Relaxed structures: Pnma LaScO3(100) on Fd-3m Ge(110)

1 cell of LaScO3(100) on 2 of Ge(110), with [001] along [001]; the film is strained by −0.2% and −1.0% in the plane and +0.6% along its normal. The learned potential PET-MAD placed the film on the substrate, for up to three pairs of terminations. DFT then relaxed up to 6 Å on each side of the interface, with the rest of the substrate held and the rest of the film rigid, and the same atoms of each slab alone.

The interface (44 Ge, 4 H, 14 La, 42 O and 14 Sc atoms), relaxed in r2SCAN+rVV10:
118
Lattice="0 5.658 0 -8.0016 0 0 0 0 56" pbc="T T F"
H -7.991 1.942 6.903
H -3.99 1.942 6.903
H -6 5.136 6.9
H -1.999 5.136 6.9
Ge -7.998 2.852 8.145
Ge -3.997 2.852 8.145
Ge -5.997 4.229 8.145
Ge -1.997 4.229 8.145
Ge -5.998 0.001 10.117
Ge -1.997 0.001 10.117
Ge -7.998 1.418 10.116
Ge -3.997 1.418 10.116
Ge -8 2.829 12.119
Ge -3.999 2.829 12.119
Ge -5.999 4.246 12.119
Ge -1.998 4.246 12.119
Ge -6.001 0 14.12
Ge -2 0 14.12
Ge -4.001 1.415 14.12
Ge 0 1.415 14.12
Ge -4.001 2.829 16.12
Ge 0 2.829 16.12
Ge -6.001 4.244 16.12
Ge -2 4.244 16.12
Ge -6.001 0 18.12
Ge -2 0 18.12
Ge -4.001 1.415 18.12
Ge 0 1.415 18.12
Ge -4.001 2.829 20.121
Ge 0 2.829 20.121
Ge -6.001 4.244 20.121
Ge -2 4.244 20.121
Ge -6.001 0 22.121
Ge -2 0 22.121
Ge -4.001 1.415 22.121
Ge 0 1.415 22.121
Ge -4 2.839 24.108
Ge 0 2.803 24.136
Ge -6.014 4.236 24.122
Ge -1.987 4.236 24.122
Ge -5.997 0.018 26.107
Ge -2.003 0.018 26.108
Ge -4 1.423 26.091
Ge 0.001 1.445 26.185
Ge -5.912 4.122 28.017
Ge -2.083 4.121 28.018
Ge -3.999 2.522 28.261
Ge -7.999 2.72 28.297
O -5.802 5.051 29.695
O -2.18 5.051 29.696
La -7.99 0.379 30.525
Sc -5.943 3.345 30.927
Sc -2.031 3.345 30.928
La -3.989 0.544 30.973
O -7.989 3.788 31.172
O -3.987 2.919 31.258
O -6.336 1.522 31.812
O -1.64 1.522 31.812
O -5.729 4.441 32.602
O -2.245 4.441 32.603
O -3.987 0.998 33.465
La -7.988 3.378 33.526
Sc -5.981 0.531 33.682
Sc -1.994 0.531 33.681
O -7.988 0.046 33.904
La -3.988 3.39 33.899
O -6.366 2.209 34.857
O -1.609 2.209 34.858
O -5.568 5.038 35.399
O -2.404 5.038 35.4
La -7.988 0.59 36.32
O -3.99 2.796 36.395
Sc -5.988 3.359 36.587
Sc -1.985 3.359 36.586
O -7.986 3.918 36.78
La -3.985 0.469 36.851
O -6.4 1.676 37.77
O -1.564 1.677 37.768
O -5.569 4.506 38.314
O -2.406 4.508 38.311
La -7.986 3.294 39.233
O -3.985 1.087 39.302
Sc -5.986 0.528 39.495
Sc -1.985 0.528 39.494
O -7.99 5.624 39.687
La -3.988 3.421 39.761
O -6.409 2.209 40.683
O -1.567 2.211 40.682
O -5.568 5.038 41.218
O -2.404 5.038 41.219
La -7.988 0.59 42.139
O -3.99 2.796 42.214
Sc -5.988 3.359 42.406
Sc -1.985 3.359 42.405
O -7.986 3.918 42.599
La -3.985 0.469 42.67
O -6.4 1.676 43.588
O -1.564 1.677 43.587
O -5.569 4.506 44.132
O -2.406 4.508 44.129
La -7.986 3.305 45.009
O -3.987 1.071 45.184
Sc -5.996 0.502 45.327
Sc -1.977 0.502 45.328
O -7.988 5.622 45.52
La -3.986 3.457 45.603
O -6.386 2.242 46.435
O -1.588 2.246 46.43
O -5.591 4.989 47.038
O -2.381 4.99 47.037
La -7.985 0.495 48.042
O -3.986 2.963 48.083
Sc -1.89 3.191 48.149
Sc -6.082 3.191 48.151
La -3.986 0.632 48.386
O -7.986 3.869 48.481
O -6.103 1.406 49.094
O -1.87 1.405 49.088

The strained slab of Pnma LaScO3(100) alone (14 La, 42 O and 14 Sc atoms), relaxed in r2SCAN+rVV10:
70
Lattice="0 5.658 0 -8.0016 0 0 0 0 33.6" pbc="T T F"
O -5.867 5.328 7.203
O -2.102 5.328 7.204
O -3.984 2.874 7.812
La -7.985 0.452 7.918
Sc -5.891 3.546 8.128
Sc -2.078 3.546 8.129
O -7.985 3.739 8.179
La -3.985 0.585 8.263
O -6.361 1.753 9.252
O -1.607 1.753 9.252
O -5.599 4.494 9.855
O -2.369 4.493 9.856
La -7.985 3.277 10.682
O -3.984 1.102 10.791
Sc -5.974 0.569 10.964
Sc -1.994 0.569 10.963
O -7.985 0.007 11.067
La -3.985 3.429 11.28
O -6.403 2.211 12.178
O -1.566 2.211 12.178
O -5.565 5.056 12.695
O -2.401 5.056 12.696
La -7.985 0.608 13.617
O -3.987 2.813 13.691
Sc -5.985 3.377 13.884
Sc -1.982 3.377 13.883
La -3.982 0.486 14.148
O -7.983 3.935 14.077
O -6.397 1.694 15.066
O -1.561 1.694 15.065
O -5.566 4.524 15.61
O -2.403 4.526 15.607
La -7.983 3.312 16.529
O -3.982 1.105 16.599
Sc -5.983 0.546 16.791
Sc -1.982 0.546 16.79
O -7.988 5.641 16.984
La -3.985 3.439 17.057
O -6.407 2.227 17.979
O -1.565 2.228 17.979
O -5.565 5.056 18.514
O -2.401 5.056 18.515
La -7.985 0.608 19.435
O -3.987 2.813 19.51
Sc -5.985 3.377 19.702
Sc -1.982 3.377 19.701
O -7.983 3.935 19.895
La -3.982 0.486 19.966
O -6.397 1.694 20.885
O -1.561 1.694 20.883
O -5.566 4.524 21.429
O -2.403 4.526 21.426
La -7.983 3.323 22.306
O -3.984 1.089 22.481
Sc -5.994 0.519 22.623
Sc -1.974 0.519 22.624
O -7.985 5.639 22.817
La -3.983 3.475 22.9
O -6.383 2.26 23.731
O -1.585 2.264 23.727
O -5.588 5.007 24.335
O -2.378 5.007 24.333
La -7.982 0.513 25.339
O -3.983 2.981 25.38
Sc -6.079 3.208 25.448
Sc -1.888 3.209 25.445
La -3.983 0.65 25.683
O -7.983 3.886 25.777
O -6.1 1.424 26.39
O -1.868 1.423 26.385
